Relaxed structures from a DFT study of gaseous MgH; name: magnesium monohydride

They can include metastable forms and fragments. An ion may have rearranged or come apart. Learned potentials proposed many of the starting structures.

The neutral form of MgH (1 H and 1 Mg atoms, doublet), relaxed in ωB97X-D3(BJ):
2
pbc="F F F"
Mg 0.746 -0.151 -0.415
H -0.746 0.151 0.415

The cation of MgH (1 H and 1 Mg atoms, charge +1, singlet), relaxed in ωB97X-D3(BJ):
2
pbc="F F F"
Mg 0.7 -0.135 -0.415
H -0.7 0.135 0.415

The anion of MgH (1 H and 1 Mg atoms, charge -1, singlet), relaxed in ωB97X-D3(BJ):
2
pbc="F F F"
Mg 0.801 -0.192 -0.455
H -0.801 0.192 0.455
